Relaxed crystal structures

YbCuAl (P-62m), relaxed in r2SCAN:
{"group": "P-62m", "cell": {"a": 6.935, "c": 4.038}, "sites": [["Yb", "3f", 0.4176, 0, 0], ["Cu", "1a", 0, 0, 0], ["Cu", "2d", "1/3", "2/3", 0.5], ["Al", "3g", 0.767, 0, 0.5]]}

YbNiAl (P-62m), relaxed in r2SCAN:
{"group": "P-62m", "cell": {"a": 6.863, "c": 3.862}, "sites": [["Yb", "3f", 0.417, 0, 0], ["Ni", "1a", 0, 0, 0], ["Ni", "2d", "1/3", "2/3", 0.5], ["Al", "3g", 0.7623, 0, 0.5]]}

Mg3CuAl3Si2 (P-62m), relaxed in r2SCAN:
{"group": "P-62m", "cell": {"a": 6.603, "c": 4.003}, "sites": [["Mg", "3f", 0.4047, 0, 0], ["Cu", "1a", 0, 0, 0], ["Si", "2d", "1/3", "2/3", 0.5], ["Al", "3g", 0.757, 0, 0.5]]}

Cu2Al (P-62m), relaxed in r2SCAN:
{"group": "P-62m", "cell": {"a": 7.029, "c": 2.625}, "sites": [["Cu", "3f", 0.3624, 0, 0], ["Al", "1a", 0, 0, 0], ["Al", "2d", "1/3", "2/3", 0.5], ["Cu", "3g", 0.6954, 0, 0.5]]}

LiCuAl (P-62m), relaxed in PBE:
{"group": "P-62m", "cell": {"a": 7.297, "c": 2.74}, "sites": [["Li", "3f", 0.3695, 0, 0], ["Cu", "1a", 0, 0, 0], ["Cu", "2d", "1/3", "2/3", 0.5], ["Al", "3g", 0.6995, 0, 0.5]]}

CuZnAl (P-62m), relaxed in PBE:
{"group": "P-62m", "cell": {"a": 7.123, "c": 2.917}, "sites": [["Zn", "3f", 0.3721, 0, 0], ["Cu", "1a", 0, 0, 0], ["Cu", "2d", "1/3", "2/3", 0.5], ["Al", "3g", 0.711, 0, 0.5]]}

Li3NiCu2Al3 (P-62m), relaxed in PBE:
{"group": "P-62m", "cell": {"a": 7.202, "c": 2.753}, "sites": [["Li", "3f", 0.3781, 0, 0], ["Ni", "1a", 0, 0, 0], ["Cu", "2d", "1/3", "2/3", 0.5], ["Al", "3g", 0.7154, 0, 0.5]]}

LiCuAl (P-62m), relaxed in r2SCAN:
{"group": "P-62m", "cell": {"a": 7.242, "c": 2.633}, "sites": [["Al", "3f", 0.3629, 0, 0], ["Cu", "1a", 0, 0, 0], ["Cu", "2d", "1/3", "2/3", 0.5], ["Li", "3g", 0.7007, 0, 0.5]]}

CuAl2 (P-62m), relaxed in r2SCAN:
{"group": "P-62m", "cell": {"a": 6.924, "c": 3.086}, "sites": [["Al", "3f", 0.3755, 0, 0], ["Cu", "1a", 0, 0, 0], ["Cu", "2d", "1/3", "2/3", 0.5], ["Al", "3g", 0.7172, 0, 0.5]]}

Cu5ZnAl3 (P-62m), relaxed in r2SCAN:
{"group": "P-62m", "cell": {"a": 7.071, "c": 2.65}, "sites": [["Al", "3f", 0.37, 0, 0], ["Zn", "1a", 0, 0, 0], ["Cu", "2d", "1/3", "2/3", 0.5], ["Cu", "3g", 0.6971, 0, 0.5]]}

LiCu5Al3 (P-62m), relaxed in r2SCAN:
{"group": "P-62m", "cell": {"a": 7.105, "c": 2.584}, "sites": [["Al", "3f", 0.3588, 0, 0], ["Li", "1a", 0, 0, 0], ["Cu", "2d", "1/3", "2/3", 0.5], ["Cu", "3g", 0.6916, 0, 0.5]]}

ScCuAl (P-62m), relaxed in r2SCAN:
{"group": "P-62m", "cell": {"a": 6.809, "c": 3.706}, "sites": [["Sc", "3f", 0.4136, 0, 0], ["Cu", "1a", 0, 0, 0], ["Cu", "2d", "1/3", "2/3", 0.5], ["Al", "3g", 0.7538, 0, 0.5]]}

Cu5ZnAl3 (P-62m), relaxed in PBE:
{"group": "P-62m", "cell": {"a": 7.152, "c": 2.687}, "sites": [["Al", "3f", 0.3711, 0, 0], ["Zn", "1a", 0, 0, 0], ["Cu", "2d", "1/3", "2/3", 0.5], ["Cu", "3g", 0.6974, 0, 0.5]]}
